Relaxed structures: Fm-3m Cs2PbCl6(100) on P-31m CaSb2O6(10-12)

2 cells of Cs2PbCl6(100) on 2 of CaSb2O6(10-12), with [010] along [10-1-1]; the film is strained by +1.2% and +0.0% in the plane and −0.4% along its normal. The learned potential PET-MAD placed the film on the substrate, for up to three pairs of terminations. DFT then relaxed up to 6 Å on each side of the interface, with the rest of the substrate held and the rest of the film rigid, and the same atoms of each slab alone.

The interface (18 Ca, 48 Cl, 16 Cs, 108 O, 8 Pb and 36 Sb atoms), relaxed in r2SCAN+rVV10:
234
Lattice="0 10.3765 0 -10.5058 0 0 0 0 56" pbc="T T F"
O -10.041 4.649 6.949
O -4.788 4.649 6.949
O -5.711 1.276 7.117
O -0.458 1.276 7.117
Sb -10.195 2.856 7.72
Sb -4.943 2.856 7.72
O -6.903 6.506 7.726
O -1.65 6.506 7.726
Ca -5.318 9.666 8.141
Ca -0.066 9.666 8.141
O -8.515 2.406 8.327
O -3.262 2.406 8.327
O -9.572 7.487 8.276
O -4.319 7.487 8.276
Sb -5.308 5.731 8.563
Sb -0.055 5.731 8.563
O -5.926 3.854 9.1
O -0.673 3.854 9.1
O -7.265 9.002 9.137
O -2.012 9.002 9.137
Sb -7.906 7.085 9.316
Sb -2.653 7.085 9.316
O -8.887 5.382 9.614
O -3.634 5.382 9.614
O -9.566 0.024 10.041
O -4.313 0.024 10.041
Ca -7.867 3.29 10.241
Ca -2.614 3.29 10.241
O -6.239 6.444 10.225
O -0.987 6.444 10.225
O -6.901 1.064 10.604
O -1.648 1.064 10.604
Sb -7.89 9.729 10.897
Sb -2.637 9.729 10.897
O -8.596 7.878 11.04
O -3.343 7.878 11.04
O -9.808 2.525 11.436
O -4.555 2.525 11.436
Sb -5.262 0.677 11.664
Sb -0.009 0.677 11.664
O -6.225 9.319 11.917
O -0.972 9.319 11.917
O -6.9 4.025 12.238
O -1.647 4.025 12.238
Ca -5.269 7.164 12.313
Ca -0.016 7.164 12.313
O -8.846 0.017 12.533
O -3.593 0.017 12.533
O -9.54 5.055 12.807
O -4.287 5.055 12.807
Sb -5.253 3.338 13.11
Sb 0 3.338 13.11
O -5.947 1.484 13.338
O -0.694 1.484 13.338
O -7.185 6.522 13.612
O -1.933 6.522 13.612
Sb -7.879 4.668 13.839
Sb -2.626 4.668 13.839
O -8.846 2.952 14.143
O -3.593 2.952 14.143
O -9.54 7.99 14.416
O -4.287 7.99 14.416
Ca -7.879 0.809 14.568
Ca -2.626 0.809 14.568
O -6.219 4.005 14.72
O -0.966 4.005 14.72
O -6.913 9.044 14.994
O -1.66 9.044 14.994
Sb -7.879 7.327 15.298
Sb -2.626 7.327 15.298
O -8.573 5.473 15.525
O -3.32 5.473 15.525
O -9.812 0.135 15.799
O -4.559 0.135 15.799
Sb -5.253 8.657 16.027
Sb 0 8.657 16.027
O -6.219 6.94 16.33
O -0.966 6.94 16.33
O -6.913 1.602 16.604
O -1.66 1.602 16.604
Ca -5.253 4.798 16.756
Ca 0 4.798 16.756
O -8.846 7.994 16.908
O -3.593 7.994 16.908
O -9.54 2.656 17.182
O -4.287 2.656 17.182
Sb -5.253 0.939 17.485
Sb 0 0.939 17.485
O -5.947 9.462 17.713
O -0.694 9.462 17.713
O -7.185 4.123 17.986
O -1.933 4.123 17.986
Sb -7.879 2.269 18.214
Sb -2.626 2.269 18.214
O -8.846 0.552 18.517
O -3.593 0.552 18.517
O -9.54 5.591 18.791
O -4.287 5.591 18.791
Ca -7.879 8.787 18.943
Ca -2.626 8.787 18.943
O -6.219 1.606 19.095
O -0.966 1.606 19.095
O -6.913 6.645 19.369
O -1.66 6.645 19.369
Sb -7.879 4.928 19.672
Sb -2.626 4.928 19.672
O -8.573 3.074 19.9
O -3.32 3.074 19.9
O -9.812 8.112 20.174
O -4.559 8.112 20.174
Sb -5.253 6.258 20.401
Sb 0 6.258 20.401
O -6.219 4.541 20.705
O -0.966 4.541 20.705
O -6.918 9.608 21.01
O -1.657 9.574 20.985
Ca -10.488 2.431 21.186
Ca -5.256 2.412 21.167
O -8.858 5.577 21.273
O -3.601 5.581 21.27
O -9.533 0.284 21.614
O -4.288 0.256 21.582
Sb -10.488 8.927 21.843
Sb -5.261 8.909 21.859
O -5.986 7.076 22.066
O -0.663 7.072 22.08
O -1.914 1.687 22.416
O -7.185 1.736 22.459
Sb -2.632 10.222 22.596
Sb -7.861 10.258 22.639
O -3.614 8.516 22.908
O -8.858 8.555 22.921
O -4.263 3.145 23.212
O -9.519 3.19 23.257
Ca -2.565 6.319 23.253
Ca -7.995 6.351 23.34
O -0.973 9.538 23.457
O -6.186 9.586 23.498
O -1.617 4.186 23.813
O -6.897 4.253 23.881
Sb -2.592 2.5 24.11
Sb -7.867 2.538 24.172
O -3.244 0.602 24.343
O -4.577 5.734 24.265
O -8.502 0.621 24.381
O -9.909 5.758 24.553
Sb -5.194 3.869 24.841
Sb -10.472 3.858 24.915
O -0.953 2.097 25.182
O -6.18 2.15 25.164
O -2.103 7.046 25.296
O -7.189 7.143 25.269
Ca -10.478 10.289 25.317
Ca -5.149 10.37 25.482
O -3.595 3.105 25.69
Sb -5.442 6.741 25.696
O -8.87 3.102 25.754
Sb -0.445 6.666 26.01
O -10 8.279 26.167
O -4.784 8.303 26.435
O -5.533 4.964 26.513
O -0.608 4.763 26.556
Cl -5.588 1.003 28.106
Cs -7.883 8.514 28.266
Cs -3.067 3.999 28.432
Cl -1.009 7.005 28.478
Cl -8.138 0.93 30.683
Pb -5.616 1.055 30.747
Cl -5.718 3.58 30.74
Cl -3.096 1.176 30.773
Cl -0.443 3.903 30.781
Cl -8.448 6.332 30.833
Cl -5.529 8.908 30.849
Pb -0.455 6.39 31.112
Cl -2.977 6.342 31.177
Cl -0.365 8.892 31.174
Cl -5.659 1.116 33.316
Cs -8.243 3.659 33.361
Cl -0.387 1.151 33.501
Cs -3.06 3.66 33.478
Cl -5.666 6.298 33.502
Cs -8.203 8.922 33.486
Cs -3.058 8.976 33.502
Cl -0.316 6.229 33.607
Cl -8.347 1.148 36.046
Cl -2.94 1.095 36.046
Pb -0.39 1.123 36.045
Cl -0.413 3.664 36.044
Cl -5.617 3.769 36.046
Cl -8.193 6.284 36.046
Pb -5.643 6.311 36.045
Cl -3.094 6.337 36.046
Cl -5.666 8.852 36.044
Cl -0.365 8.957 36.046
Cl -0.39 1.124 38.586
Cs -8.271 3.718 38.629
Cs -3.019 3.717 38.628
Cl -5.643 6.312 38.586
Cs -8.272 8.905 38.628
Cs -3.018 8.907 38.629
Cl -5.643 1.122 38.672
Cl -0.39 6.31 38.672
Cl -8.193 1.095 41.215
Pb -5.643 1.123 41.213
Cl -3.094 1.148 41.215
Cl -5.666 3.664 41.212
Cl -0.365 3.769 41.215
Cl -8.347 6.337 41.215
Cl -2.94 6.284 41.215
Pb -0.39 6.311 41.213
Cl -0.413 8.852 41.212
Cl -5.617 8.957 41.215
Cl -5.646 1.121 43.755
Cs -8.273 3.714 43.773
Cs -3.015 3.716 43.844
Cl -0.393 6.31 43.755
Cs -8.268 8.905 43.844
Cs -3.02 8.902 43.773
Cl -0.388 1.12 43.899
Cl -5.641 6.308 43.899
Cl -8.357 1.124 46.423
Cl -2.931 1.113 46.42
Pb -0.39 1.117 46.435
Cl -0.368 3.655 46.423
Cl -5.668 3.769 46.424
Cl -8.184 6.301 46.42
Pb -5.643 6.306 46.435
Cl -3.104 6.312 46.423
Cl -5.621 8.843 46.423
Cl -0.415 8.958 46.424
Cs -8.275 3.715 48.679
Cs -3.022 8.903 48.679
Cl -0.394 1.116 48.995
Cl -5.647 6.304 48.995

The strained slab of Fm-3m Cs2PbCl6(100) alone (48 Cl, 16 Cs and 8 Pb atoms), relaxed in r2SCAN+rVV10:
72
Lattice="0 10.3765 0 -10.5058 0 0 0 0 34.56" pbc="T T F"
Cl -5.648 1.13 6.918
Cl -0.398 6.319 6.917
Cs -3.023 3.728 7.258
Cs -8.275 8.916 7.259
Cl -8.195 1.137 9.512
Pb -5.65 1.135 9.48
Cl -3.105 1.133 9.514
Cl -5.625 3.678 9.511
Cl -0.422 3.78 9.516
Cl -8.357 6.32 9.512
Cl -2.942 6.325 9.512
Pb -0.397 6.322 9.479
Cl -0.372 8.865 9.511
Cl -5.674 8.969 9.517
Cl -5.65 1.138 12.029
Cl -0.397 6.325 12.027
Cs -8.276 3.731 12.07
Cs -3.024 3.731 12.14
Cs -8.277 8.917 12.14
Cs -3.024 8.92 12.069
Cl -0.398 1.136 12.153
Cl -5.651 6.324 12.153
Cl -2.946 1.11 14.696
Pb -0.397 1.137 14.695
Cl -8.354 1.163 14.697
Cl -0.42 3.679 14.694
Cl -5.624 3.784 14.697
Cl -8.199 6.299 14.696
Pb -5.649 6.326 14.695
Cl -3.101 6.351 14.697
Cl -5.673 8.867 14.694
Cl -0.371 8.972 14.697
Cl -0.396 1.139 17.236
Cl -5.649 6.327 17.236
Cl -5.649 1.137 17.323
Cs -8.277 3.733 17.279
Cs -3.025 3.732 17.278
Cl -0.397 6.325 17.323
Cs -8.278 8.92 17.278
Cs -3.025 8.922 17.279
Cl -8.199 1.11 19.865
Pb -5.649 1.137 19.864
Cl -3.101 1.163 19.865
Cl -5.673 3.679 19.863
Cl -0.371 3.784 19.865
Cl -2.946 6.299 19.865
Pb -0.397 6.326 19.864
Cl -8.354 6.351 19.865
Cl -0.42 8.867 19.863
Cl -5.624 8.972 19.865
Cl -5.652 1.136 22.405
Cs -8.279 3.729 22.423
Cl -0.4 6.325 22.405
Cs -3.026 8.917 22.423
Cl -0.395 1.135 22.549
Cs -3.021 3.731 22.494
Cl -5.648 6.324 22.549
Cs -8.274 8.92 22.494
Cl -8.364 1.139 25.074
Cl -2.937 1.128 25.07
Pb -0.397 1.133 25.086
Cl -0.375 3.669 25.074
Cl -5.675 3.784 25.074
Cl -8.19 6.316 25.07
Pb -5.649 6.321 25.086
Cl -3.111 6.327 25.074
Cl -5.628 8.858 25.074
Cl -0.422 8.973 25.074
Cs -8.281 3.73 27.33
Cs -3.028 8.918 27.33
Cl -0.4 1.131 27.646
Cl -5.653 6.319 27.646
